Relaxed point defects in Ca5Ge3O11 (P-1)

Each is one defect in a periodic cell, named by the atoms that it adds and removes. Nearby atoms may have rearranged, and its site needn't be the most stable one. Unless it was free, the lattice is the bulk crystal's, which may come from another functional.

Cr in place of one Ge atom (Ca30CrGe17O66, charge +2), loosely relaxed in r2SCAN:
114
Lattice="8.4676 6.8162 -0.0013 -5.9065 0.6743 10.9418 6.5049 -6.1429 10.9605" pbc="T T T"
Cr 1.727 1.458 0.165
O 5.319 4.364 0.426
O 7.515 5.846 1.317
O 4.727 1.605 2.131
Ca 0.242 0.396 2.746
Ca 7.569 3.922 2.735
Ge 4.126 3.058 2.876
O 5.359 4.107 3.602
O 2.278 0.004 4.147
O 7.437 5.993 4.128
O 0.687 2.241 4.279
O 7.651 2.245 4.344
O 3.552 2.555 4.595
Ge 2.131 1.53 5.038
Ca 2.214 -1.91 5.371
Ca 3.715 4.877 5.354
Ca 5.792 2.591 5.574
Ge 5.865 -0.843 5.868
Ge 7.381 5.926 5.87
O 4.461 -1.889 6.327
O 5.945 4.926 6.317
O 0.357 -1.592 6.608
O -1.236 0.661 6.704
O 5.704 0.679 6.743
O 2.033 1.457 6.777
O 9.039 1.464 6.826
O 4.137 3.37 7.305
O 11.113 3.382 7.32
Ge 3.88 -2.384 8.042
Ge 5.367 4.423 8.031
Ca 1.949 3.532 8.198
Ca 8.916 3.56 8.235
Ca 0.738 0.241 8.276
Ca 7.694 0.26 8.281
Ca -2.789 1.11 8.288
Ca 4.156 1.182 8.419
Ca 11.081 1.197 8.399
O 5.164 -3.421 8.625
O -0.302 3.406 8.623
O 6.661 3.42 8.621
O 4.711 5.877 8.745
O 3.249 -0.936 8.768
O 1.99 1.649 9.616
O 8.98 1.626 9.638
O 0.502 -1.563 9.782
O 7.521 -1.627 9.797
O 5.889 0.609 9.82
O 12.844 0.641 9.814
O -1.131 0.669 9.829
O 2.017 5.228 9.755
O 2.652 -3.677 10.489
O 4.187 3.083 10.466
Ge -0.743 -0.793 10.782
Ge 6.262 -0.835 10.781
Ca 4.854 -4.115 10.866
Ca -0.351 2.68 10.872
Ca 6.485 2.695 10.876
Ca 2.58 -1.35 11.031
Ca 4.053 5.345 10.991
Ca 9.545 -1.192 11.059
Ge 2.844 2.135 11.111
Ge 9.778 2.193 11.134
O 4.935 -1.806 11.437
O 6.352 5.109 11.42
O 7.114 -3.904 12.048
O -3.774 0.796 11.976
O 3.208 0.687 12.066
O 10.189 0.775 12.13
O 1.62 2.927 12.126
O 8.52 2.954 12.123
O 0.096 -0.295 12.289
O 7.09 -0.291 12.278
O 5.814 2.303 13.143
O 4.434 -4.528 13.192
O 9.33 -2.085 13.244
O 2.422 -2.102 13.299
O 3.922 4.817 13.286
Ca -1.949 0.135 13.541
Ca 4.934 0.182 13.477
Ca 11.901 0.167 13.534
Ca 1.415 1.086 13.625
Ca 8.334 1.139 13.64
Ca 0.179 -2.214 13.693
Ca 7.109 -2.132 13.73
Ge 3.722 -3.094 13.896
Ge 5.192 3.76 13.859
O -2.023 -2.03 14.59
O 4.932 -2.013 14.613
O 0.009 -0.08 15.067
O 7.006 -0.125 15.069
O 3.376 0.691 15.155
O 10.333 0.677 15.201
O 8.735 2.934 15.33
O 3.142 -3.595 15.616
O 4.603 3.267 15.572
Ge 3.196 2.222 16.026
Ge 1.706 -4.609 16.066
Ca 3.28 -1.231 16.295
Ca 6.843 3.275 16.527
Ca 5.38 -3.539 16.554
Ge 6.91 -0.19 16.808
O 5.492 -1.222 17.27
O 1.416 -0.884 17.524
O 8.349 -0.913 17.552
O 6.755 1.337 17.679
O 1.626 -4.679 17.819
O 3.683 -2.777 18.355
Ge 4.94 -1.693 18.992
Ca 1.468 -2.535 19.089
Ca 8.687 0.871 19.17
O 4.298 -0.253 19.72
O 1.592 -4.491 20.655
O 3.61 -3.109 21.656
Ge 7.273 -0.145 21.72

Cr in place of one Ge atom (Ca30CrGe17O66, atomic moments summing to 1.8 μB), relaxed in r2SCAN:
114
Lattice="8.4676 6.8162 -0.0013 -5.9065 0.6743 10.9418 6.5049 -6.1429 10.9605" pbc="T T T"
Ge 1.781 1.49 0.169
O 5.335 4.365 0.494
O 7.496 5.845 1.348
O 4.749 1.623 2.198
Ca 0.335 0.416 2.668
Ca 7.561 3.926 2.717
Cr 4.167 3.107 2.884
O 5.377 4.125 3.651
O 7.463 6.022 4.127
O 2.326 0.014 4.214
O 7.645 2.243 4.335
O 0.697 2.252 4.332
O 3.571 2.6 4.613
Ge 2.161 1.56 5.06
Ca 2.218 -1.908 5.367
Ca 3.711 4.885 5.359
Ca 5.776 2.586 5.567
Ge 5.876 -0.865 5.875
Ge 7.385 5.953 5.868
O 4.458 -1.899 6.32
O 5.966 4.92 6.311
O 0.362 -1.572 6.611
O -1.262 0.67 6.73
O 5.697 0.667 6.736
O 2.073 1.479 6.804
O 9.018 1.469 6.822
O 4.153 3.376 7.313
O 11.112 3.376 7.32
Ge 3.882 -2.389 8.04
Ge 5.392 4.43 8.028
Ca 1.967 3.559 8.224
Ca 8.924 3.56 8.226
Ca 0.736 0.26 8.274
Ca 7.687 0.261 8.288
Ca -2.823 1.187 8.407
Ca 4.14 1.191 8.41
Ca 11.1 1.191 8.426
O 5.166 -3.416 8.618
O -0.283 3.406 8.605
O 6.676 3.408 8.613
O 3.243 -0.935 8.747
O 4.745 5.879 8.74
O 2.028 1.644 9.601
O 8.987 1.645 9.61
O 0.535 -1.575 9.777
O 7.49 -1.575 9.787
O -1.088 0.636 9.812
O 5.87 0.639 9.821
O 12.822 0.626 9.841
O 2.03 5.23 9.788
O 2.675 -3.702 10.506
O 4.181 3.116 10.498
Ge -0.726 -0.817 10.771
Ge 6.231 -0.814 10.781
Ca 4.97 -4.119 10.887
Ca -0.484 2.693 10.867
Ca 6.475 2.7 10.876
Ca 2.587 -1.354 11.022
Ca 9.545 -1.35 11.024
Ca 4.1 5.463 11.014
Ge 2.831 2.159 11.116
Ge 9.792 2.161 11.124
O 4.882 -1.771 11.402
O 6.394 5.044 11.394
O 7.028 -3.892 12.125
O -3.762 0.709 12.066
O 3.198 0.707 12.075
O 10.15 0.707 12.086
O 1.569 2.914 12.113
O 8.533 2.924 12.116
O 0.083 -0.301 12.284
O 7.034 -0.297 12.295
O 4.311 -4.53 13.156
O 5.826 2.282 13.156
O 2.385 -2.052 13.298
O 9.344 -2.069 13.297
O 3.896 4.755 13.278
Ca -2.029 0.169 13.479
Ca 4.925 0.156 13.486
Ca 11.889 0.17 13.494
Ca 1.387 1.076 13.61
Ca 8.327 1.094 13.617
Ca 0.132 -2.214 13.668
Ca 7.093 -2.214 13.677
Ge 3.67 -3.081 13.871
Ge 5.182 3.735 13.862
O -2.051 -2.025 14.581
O 4.908 -2.03 14.589
O 0.043 -0.119 15.075
O 7.005 -0.124 15.086
O 3.367 0.678 15.165
O 10.321 0.673 15.167
O 8.703 2.919 15.288
O 3.098 -3.579 15.588
O 4.603 3.247 15.58
Ge 1.677 -4.612 16.033
Ge 3.184 2.213 16.024
Ca 3.266 -1.249 16.316
Ca 5.348 -3.552 16.536
Ca 6.846 3.266 16.532
Ge 6.928 -0.188 16.827
O 5.507 -1.222 17.266
O 1.414 -0.9 17.56
O 8.37 -0.899 17.573
O 6.748 1.344 17.687
O 1.601 -4.678 17.774
O 3.696 -2.766 18.268
Ge 4.936 -1.715 18.985
Ca 1.51 -2.583 19.181
Ca 8.741 0.925 19.244
O 4.301 -0.263 19.701
O 1.568 -4.497 20.561
O 3.727 -3.023 21.445
Ge 7.28 -0.15 21.746

Cr in place of one Ge atom (Ca30CrGe17O66, charge -2, atomic moments summing to 3.3 μB), loosely relaxed in r2SCAN:
114
Lattice="8.4676 6.8162 -0.0013 -5.9065 0.6743 10.9418 6.5049 -6.1429 10.9605" pbc="T T T"
Ge 1.834 1.492 0.347
O 5.356 4.418 0.347
O 3.227 2.586 0.41
O 7.512 5.84 1.317
Cr 4.04 3.105 2.421
Ca 0.298 0.363 2.711
Ca 7.449 3.893 2.716
O 5.332 4.119 3.555
O 7.442 5.986 4.113
O 2.224 -0.045 4.257
O 0.594 2.205 4.324
O 7.665 2.238 4.342
O 3.426 2.502 4.57
Ca 3.526 4.781 4.886
Ge 2.074 1.531 5.073
Ca 5.585 2.541 5.239
Ca 2.189 -1.938 5.375
Ge 7.334 5.887 5.843
Ge 5.901 -0.883 5.879
O 5.92 4.853 6.248
O 4.478 -1.92 6.331
O 0.328 -1.599 6.6
O -1.297 0.62 6.698
O 5.703 0.676 6.67
O 9.07 1.44 6.833
O 1.919 1.466 6.825
O 4.119 3.28 7.289
O 11.117 3.37 7.324
Ge 5.341 4.373 7.936
Ge 3.881 -2.392 8.05
Ca 1.977 3.542 8.177
Ca 8.87 3.546 8.189
Ca 0.695 0.242 8.281
Ca 7.699 0.267 8.275
Ca -2.825 1.086 8.336
Ca 4.146 1.179 8.353
Ca 11.143 1.227 8.466
O 6.649 3.44 8.624
O 5.173 -3.392 8.658
O 3.216 -0.935 8.725
O -0.278 3.411 8.653
O 4.701 5.832 8.679
O 10.228 -0.902 8.799
O 2.039 1.613 9.586
O 8.948 1.677 9.611
O 0.492 -1.585 9.744
O 2.08 5.245 9.741
O 7.533 -1.591 9.82
O 5.873 0.6 9.752
O 12.958 0.69 9.787
O -1.136 0.654 9.858
O 2.66 -3.675 10.435
O 4.217 3.08 10.438
Ge -0.753 -0.836 10.775
Ge 6.215 -0.828 10.755
Ca 4.936 -4.106 10.942
Ca 6.483 2.669 10.859
Ca 2.545 -1.334 11.024
Ca -0.405 2.692 10.978
Ca 4.113 5.419 11.033
Ca 9.547 -1.236 11.127
Ge 2.879 2.132 11.082
Ge 9.78 2.214 11.105
O 4.854 -1.785 11.339
O 6.375 5 11.36
O 10.26 0.775 12.004
O 1.668 2.969 12.046
O -3.771 0.649 12.149
O 3.2 0.687 12.063
O 6.967 -3.932 12.177
O 8.517 2.876 12.15
O 0.138 -0.413 12.258
O 6.96 -0.265 12.271
O 5.74 2.32 13.103
O 4.308 -4.556 13.205
O 2.382 -2.143 13.259
O -0.761 2.159 13.264
O 3.84 4.766 13.3
Ca 11.865 0.07 13.501
Ca 4.934 0.195 13.5
O 9.276 -1.449 13.572
Ca -1.96 0.304 13.588
Ca 8.479 0.883 13.611
Ca 1.284 1.145 13.578
Ca 0.127 -2.247 13.683
Ca 7.158 -2.198 13.703
Ge 3.689 -3.093 13.902
Ge 5.147 3.766 13.851
O -2.063 -2.023 14.577
O 4.917 -2.001 14.58
O 0.11 -0.223 15.085
O 6.924 -0.013 15.108
O 3.393 0.675 15.183
O 10.388 0.77 15.18
O 8.724 2.963 15.359
O 4.61 3.241 15.582
O 3.129 -3.51 15.653
Ge 3.185 2.21 16.03
Ge 1.71 -4.56 16.072
Ca 3.293 -1.214 16.336
Ca 6.826 3.251 16.506
Ca 5.357 -3.556 16.585
Ge 6.93 -0.158 16.843
O 5.513 -1.208 17.301
O 8.387 -0.896 17.516
O 1.444 -0.887 17.594
O 6.779 1.361 17.732
O 1.645 -4.627 17.819
O 3.716 -2.754 18.383
Ge 4.971 -1.676 19.03
Ca 1.498 -2.571 19.179
Ca 8.852 0.88 19.217
O 1.868 -4.366 20.597
Ge 7.331 -0.113 21.691

Cr in place of one Ge atom (Ca30CrGe17O66, charge -1, atomic moments summing to 2.7 μB), loosely relaxed in r2SCAN:
114
Lattice="8.4676 6.8162 -0.0013 -5.9065 0.6743 10.9418 6.5049 -6.1429 10.9605" pbc="T T T"
Ge 1.842 1.503 0.363
O 3.243 2.586 0.516
O 5.334 4.371 0.486
O 7.484 5.839 1.341
Cr 4.063 3.095 2.598
Ca 0.294 0.359 2.7
Ca 7.484 3.889 2.705
O 5.323 4.088 3.553
O 7.43 5.976 4.1
O 2.26 -0.042 4.225
O 0.628 2.222 4.309
O 7.66 2.25 4.349
O 3.458 2.518 4.407
Ge 2.107 1.533 5.017
Ca 3.545 4.82 4.962
Ca 5.615 2.548 5.304
Ca 2.212 -1.936 5.378
Ge 7.345 5.899 5.833
Ge 5.898 -0.89 5.87
O 5.915 4.885 6.237
O 4.49 -1.94 6.326
O 0.336 -1.595 6.587
O -1.268 0.635 6.682
O 5.691 0.669 6.663
O 9.067 1.432 6.826
O 2.01 1.485 6.765
O 4.115 3.291 7.229
O 11.113 3.366 7.321
Ge 5.327 4.378 7.919
Ge 3.885 -2.406 8.048
Ca 0.715 0.26 8.245
Ca 1.989 3.55 8.195
Ca 8.876 3.553 8.19
Ca 7.703 0.259 8.278
Ca -2.84 1.072 8.301
Ca 4.159 1.184 8.358
Ca 11.121 1.221 8.465
O 6.637 3.433 8.588
O 5.168 -3.419 8.66
O 3.238 -0.937 8.717
O -0.269 3.424 8.676
O 4.665 5.821 8.67
O 10.238 -0.922 8.824
O 2.034 1.608 9.569
O 8.945 1.674 9.612
O 0.496 -1.559 9.731
O 7.542 -1.602 9.819
O 5.885 0.596 9.768
O 12.894 0.647 9.832
O -1.148 0.665 9.828
O 2.036 5.233 9.775
O 2.658 -3.677 10.441
O 4.198 3.081 10.409
Ge -0.76 -0.821 10.752
Ge 6.234 -0.838 10.762
Ca 6.48 2.679 10.849
Ca 4.931 -4.109 10.946
Ca 2.558 -1.332 11.007
Ca -0.412 2.665 10.954
Ca 4.11 5.418 11.017
Ca 9.531 -1.247 11.133
Ge 2.867 2.131 11.07
Ge 9.78 2.208 11.108
O 6.375 5.008 11.338
O 4.865 -1.776 11.355
O 10.239 0.764 12.021
O 1.639 2.95 12.038
O -3.77 0.647 12.149
O 3.197 0.69 12.05
O 8.517 2.888 12.139
O 6.967 -3.935 12.189
O 0.094 -0.356 12.251
O 7.016 -0.284 12.272
O 5.749 2.309 13.093
O 4.293 -4.548 13.205
O 2.384 -2.112 13.255
O -0.783 2.219 13.317
O 3.846 4.748 13.272
Ca 11.864 0.106 13.519
Ca 4.929 0.188 13.483
O 9.317 -1.513 13.633
Ca -1.955 0.254 13.557
Ca 8.466 0.943 13.632
Ca 1.306 1.14 13.586
Ca 0.132 -2.24 13.668
Ca 7.131 -2.193 13.696
Ge 5.153 3.755 13.841
Ge 3.679 -3.08 13.897
O -2.064 -2.02 14.56
O 4.913 -2.002 14.589
O 0.101 -0.214 15.074
O 6.942 -0.033 15.107
O 3.386 0.682 15.166
O 10.384 0.77 15.19
O 8.714 2.957 15.341
O 3.109 -3.499 15.646
O 4.607 3.247 15.573
Ge 3.189 2.212 16.024
Ge 1.697 -4.552 16.076
Ca 3.293 -1.203 16.335
Ca 6.823 3.241 16.503
Ca 5.348 -3.546 16.554
Ge 6.927 -0.16 16.846
O 5.515 -1.211 17.304
O 8.382 -0.895 17.532
O 1.442 -0.883 17.589
O 6.772 1.355 17.74
O 1.62 -4.631 17.822
O 3.721 -2.769 18.377
Ge 4.97 -1.688 19.028
Ca 1.496 -2.572 19.174
Ca 8.811 0.886 19.24
O 1.895 -4.346 20.61
Ge 7.288 -0.147 21.738

Cr in place of one Ge atom (Ca30CrGe17O66, charge +1, atomic moments summing to 0.9 μB), relaxed in r2SCAN:
114
Lattice="8.4676 6.8162 -0.0013 -5.9065 0.6743 10.9418 6.5049 -6.1429 10.9605" pbc="T T T"
Ge 1.779 1.502 0.181
O 5.331 4.368 0.473
O 7.471 5.84 1.352
O 4.771 1.595 2.201
Ca 0.236 0.437 2.606
Ca 7.562 3.922 2.712
Ge 4.15 3.068 2.872
O 5.366 4.086 3.659
O 7.484 6.019 4.134
O 2.304 0.045 4.257
O 0.735 2.211 4.323
O 7.669 2.246 4.329
O 3.533 2.495 4.603
Cr 2.134 1.523 5.035
Ca 3.711 4.894 5.35
Ca 2.201 -1.982 5.384
Ca 5.825 2.583 5.583
Ge 5.879 -0.852 5.876
Ge 7.386 5.954 5.873
O 4.448 -1.877 6.307
O 5.965 4.919 6.309
O 0.37 -1.559 6.619
O -1.249 0.672 6.736
O 1.931 1.552 6.678
O 5.7 0.673 6.753
O 9.028 1.47 6.814
O 4.139 3.359 7.282
O 11.103 3.408 7.315
Ge 3.882 -2.357 8.03
Ge 5.373 4.419 8.017
Ca 8.908 3.55 8.221
Ca 0.727 0.241 8.307
Ca 7.728 0.241 8.292
Ca 1.985 3.621 8.267
Ca -2.83 1.179 8.408
Ca 11.104 1.206 8.42
Ca 4.238 1.227 8.5
O 5.161 -3.394 8.602
O -0.266 3.429 8.603
O 6.65 3.385 8.598
O 3.253 -0.891 8.731
O 4.731 5.866 8.733
O 2.043 1.654 9.555
O 9 1.656 9.613
O 0.534 -1.585 9.776
O 7.506 -1.592 9.792
O -1.081 0.631 9.813
O 5.928 0.646 9.848
O 12.817 0.646 9.84
O 2.038 5.266 9.796
O 2.687 -3.685 10.511
O 4.181 3.107 10.451
Ge -0.718 -0.822 10.774
Ge 6.262 -0.821 10.791
Ca 4.97 -4.098 10.87
Ca -0.486 2.704 10.857
Ca 6.498 2.715 10.885
Ca 2.601 -1.36 11.025
Ca 9.552 -1.338 11.029
Ca 4.094 5.47 11.014
Ge 2.827 2.162 11.093
Ge 9.803 2.175 11.127
O 4.898 -1.754 11.415
O 6.387 5.069 11.413
O 3.196 0.711 12.048
O 7.027 -3.867 12.131
O -3.792 0.723 12.101
O 10.159 0.724 12.09
O 1.571 2.924 12.084
O 8.548 2.946 12.12
O 0.089 -0.303 12.286
O 7.069 -0.302 12.302
O 5.829 2.281 13.14
O 4.352 -4.545 13.169
O 2.426 -2.053 13.309
O 9.36 -2.039 13.321
O 3.905 4.755 13.283
Ca -2.017 0.121 13.424
Ca 4.924 0.155 13.466
Ca 11.874 0.157 13.496
Ca 1.387 1.092 13.604
Ca 8.342 1.108 13.623
Ca 0.171 -2.208 13.689
Ca 7.108 -2.177 13.664
Ge 3.704 -3.092 13.879
Ge 5.194 3.731 13.857
O 4.95 -2.05 14.601
O -2.047 -2.016 14.577
O 0.038 -0.097 15.076
O 7.024 -0.123 15.086
O 3.375 0.672 15.147
O 10.337 0.675 15.18
O 8.726 2.926 15.294
O 3.126 -3.586 15.596
O 4.628 3.231 15.577
Ge 1.698 -4.609 16.042
Ge 3.203 2.201 16.015
Ca 3.271 -1.245 16.307
Ca 6.879 3.272 16.542
Ca 5.342 -3.539 16.571
Ge 6.936 -0.178 16.827
O 5.515 -1.212 17.268
O 1.416 -0.899 17.551
O 8.378 -0.892 17.573
O 6.758 1.353 17.69
O 1.616 -4.668 17.783
O 3.716 -2.769 18.273
Ge 4.943 -1.7 18.988
Ca 1.513 -2.581 19.17
Ca 8.735 0.951 19.243
O 4.295 -0.25 19.698
O 1.573 -4.487 20.571
O 3.737 -3.021 21.479
Ge 7.266 -0.132 21.738

Fe in place of one Ge atom (Ca30FeGe17O66, charge -2, atomic moments summing to 3.8 μB), loosely relaxed in r2SCAN:
114
Lattice="8.4676 6.8162 -0.0013 -5.9065 0.6743 10.9418 6.5049 -6.1429 10.9605" pbc="T T T"
Ge 1.801 1.485 0.189
O 5.354 4.382 0.403
O 7.509 5.859 1.314
Ca 0.339 0.403 2.684
Fe 4.066 3.072 2.674
Ca 7.469 3.917 2.725
O 5.43 4.193 3.67
O 7.496 6.069 4.144
O 2.259 -0.019 4.233
O 0.636 2.224 4.336
O 7.654 2.225 4.328
O 3.488 2.525 4.635
Ca 3.597 4.814 4.982
Ge 2.112 1.541 5.078
Ca 2.195 -1.909 5.382
Ca 5.651 2.611 5.356
Ge 5.896 -0.874 5.881
Ge 7.349 5.934 5.872
O 4.471 -1.911 6.327
O 5.941 4.898 6.3
O 0.338 -1.577 6.623
O 5.708 0.678 6.69
O -1.299 0.648 6.754
O 1.962 1.448 6.826
O 9.044 1.455 6.831
O 4.137 3.32 7.332
O 11.119 3.364 7.325
Ge 3.885 -2.396 8.046
Ge 5.36 4.411 7.988
Ca 1.975 3.542 8.185
Ca 8.889 3.553 8.207
Ca 0.708 0.248 8.299
Ca 7.69 0.263 8.289
Ca -2.819 1.166 8.429
Ca 4.142 1.183 8.359
Ca 11.106 1.195 8.443
O 5.182 -3.393 8.642
O -0.276 3.389 8.622
O 6.665 3.452 8.649
O 3.226 -0.941 8.731
O 4.733 5.869 8.73
O 2.067 1.615 9.585
O 8.963 1.668 9.602
O 0.521 -1.6 9.778
O 7.515 -1.566 9.819
O 5.858 0.618 9.788
O 12.875 0.643 9.794
O 2.054 5.233 9.751
O -1.096 0.625 9.854
O 2.678 -3.699 10.466
O 4.206 3.11 10.496
Ge -0.739 -0.85 10.787
Ge 6.214 -0.822 10.774
Ca 4.976 -4.137 10.905
Ca -0.479 2.703 10.947
Ca 6.474 2.677 10.883
Ca 2.571 -1.347 11.028
Ca 4.1 5.445 11.021
Ca 9.565 -1.364 11.119
Ge 2.861 2.145 11.101
Ge 9.794 2.175 11.107
O 4.862 -1.797 11.347
O 6.382 5.006 11.39
O 10.229 0.714 12.004
O 7.07 -3.862 12.143
O -3.728 0.708 12.076
O 3.184 0.697 12.083
O 8.53 2.858 12.145
O 1.62 2.959 12.057
O 0.113 -0.387 12.284
O 6.969 -0.271 12.295
O 5.739 2.324 13.13
O 4.343 -4.548 13.181
O -0.885 2.193 13.202
O 2.38 -2.144 13.253
O 3.854 4.809 13.298
Ca 11.881 0.082 13.509
Ca 4.927 0.193 13.51
Ca -1.984 0.268 13.549
O 9.33 -1.592 13.567
Ca 8.473 0.914 13.612
Ca 1.262 1.162 13.576
Ca 0.124 -2.251 13.675
Ca 7.16 -2.194 13.725
Ge 3.696 -3.093 13.877
Ge 5.142 3.782 13.854
O -2.066 -2.015 14.584
O 4.913 -2.005 14.579
O 0.096 -0.194 15.084
O 6.956 -0.057 15.098
O 3.405 0.669 15.202
O 10.364 0.766 15.158
O 8.708 2.957 15.341
O 3.121 -3.531 15.617
O 4.583 3.27 15.583
Ge 3.18 2.21 16.027
Ge 1.695 -4.56 16.061
Ca 3.288 -1.236 16.341
Ca 6.817 3.256 16.504
Ca 5.345 -3.571 16.569
Ge 6.927 -0.18 16.837
O 5.517 -1.227 17.298
O 8.389 -0.901 17.522
O 1.43 -0.898 17.595
O 6.753 1.349 17.705
O 1.626 -4.63 17.802
O 3.705 -2.767 18.307
Ge 4.945 -1.719 19.028
Ca 1.525 -2.578 19.213
Ca 8.802 0.891 19.213
O 4.304 -0.26 19.727
O 1.58 -4.501 20.584
O 3.736 -3.012 21.465
Ge 7.308 -0.135 21.707

Fe in place of one Ge atom (Ca30FeGe17O66, atomic moments summing to 3.8 μB), relaxed in r2SCAN:
114
Lattice="8.4676 6.8162 -0.0013 -5.9065 0.6743 10.9418 6.5049 -6.1429 10.9605" pbc="T T T"
Ge 1.812 1.491 0.223
O 5.347 4.384 0.444
O 7.496 5.865 1.334
O 4.94 1.644 2.364
Ca 0.334 0.39 2.685
Ca 7.549 3.915 2.684
Fe 4.12 3.121 2.795
O 5.352 4.12 3.557
O 7.436 5.977 4.102
O 2.289 -0.01 4.241
O 0.646 2.225 4.33
O 7.638 2.248 4.329
O 3.494 2.569 4.605
Ge 2.11 1.544 5.074
Ca 3.646 4.852 5.247
Ca 2.218 -1.921 5.399
Ca 5.692 2.515 5.459
Ge 7.356 5.903 5.842
Ge 5.887 -0.889 5.879
O 5.936 4.856 6.246
O 4.483 -1.941 6.323
O 0.338 -1.591 6.606
O -1.303 0.627 6.693
O 5.687 0.649 6.722
O 2.011 1.472 6.817
O 9.03 1.462 6.82
O 4.139 3.322 7.277
O 11.12 3.36 7.322
Ge 3.896 -2.414 8.046
Ge 5.377 4.383 7.973
Ca 1.985 3.556 8.23
Ca 8.918 3.561 8.23
Ca 0.7 0.264 8.272
Ca 7.681 0.273 8.285
Ca -2.841 1.129 8.357
Ca 4.136 1.172 8.402
Ca 11.103 1.191 8.426
O 5.182 -3.424 8.645
O -0.262 3.404 8.636
O 6.672 3.398 8.599
O 3.248 -0.953 8.727
O 4.739 5.839 8.688
O 2.034 1.616 9.597
O 8.989 1.646 9.608
O 0.519 -1.557 9.782
O 7.512 -1.575 9.791
O 5.871 0.627 9.819
O -1.124 0.65 9.813
O 12.852 0.654 9.825
O 2.051 5.255 9.774
O 2.674 -3.683 10.493
O 4.18 3.111 10.471
Ge -0.751 -0.804 10.773
Ge 6.242 -0.824 10.781
Ca 4.964 -4.112 10.915
Ca -0.455 2.699 10.888
Ca 6.471 2.697 10.87
Ca 2.594 -1.34 11.003
Ca 9.557 -1.301 11.038
Ca 4.12 5.464 10.995
Ge 2.844 2.146 11.103
Ge 9.793 2.181 11.116
O 4.887 -1.773 11.398
O 6.387 5.026 11.377
O -3.732 0.705 12.11
O 3.202 0.703 12.076
O 10.178 0.733 12.071
O 1.585 2.916 12.087
O 8.526 2.915 12.116
O 7.035 -3.901 12.158
O 0.042 -0.273 12.289
O 7.046 -0.306 12.296
O 4.3 -4.514 13.178
O 5.814 2.295 13.152
O 3.879 4.753 13.248
O 2.372 -2.049 13.272
O 9.384 -1.821 13.481
Ca -2.006 0.195 13.547
Ca 4.931 0.173 13.484
Ca 11.89 0.177 13.484
Ca 1.376 1.092 13.607
Ca 8.368 1.061 13.618
Ca 0.122 -2.216 13.654
Ca 7.092 -2.208 13.704
Ge 5.168 3.752 13.848
Ge 3.658 -3.057 13.873
O -2.065 -2.01 14.572
O 4.9 -2.006 14.588
O 0.054 -0.14 15.079
O 7.003 -0.117 15.093
O 3.374 0.691 15.164
O 10.348 0.701 15.177
O 8.696 2.919 15.281
O 3.081 -3.531 15.599
O 4.589 3.268 15.571
Ge 1.675 -4.588 16.036
Ge 3.177 2.225 16.021
Ca 3.295 -1.216 16.337
Ca 5.319 -3.57 16.538
Ca 6.829 3.247 16.504
Ge 6.934 -0.192 16.835
O 5.525 -1.242 17.282
O 1.435 -0.896 17.569
O 8.383 -0.895 17.571
O 6.749 1.341 17.691
O 1.6 -4.648 17.778
O 3.716 -2.786 18.319
Ge 4.96 -1.721 19.006
Ca 1.514 -2.577 19.178
Ca 8.76 0.938 19.24
O 4.318 -0.265 19.706
O 1.674 -4.477 20.572
O 3.783 -2.953 21.722
Ge 7.295 -0.128 21.726
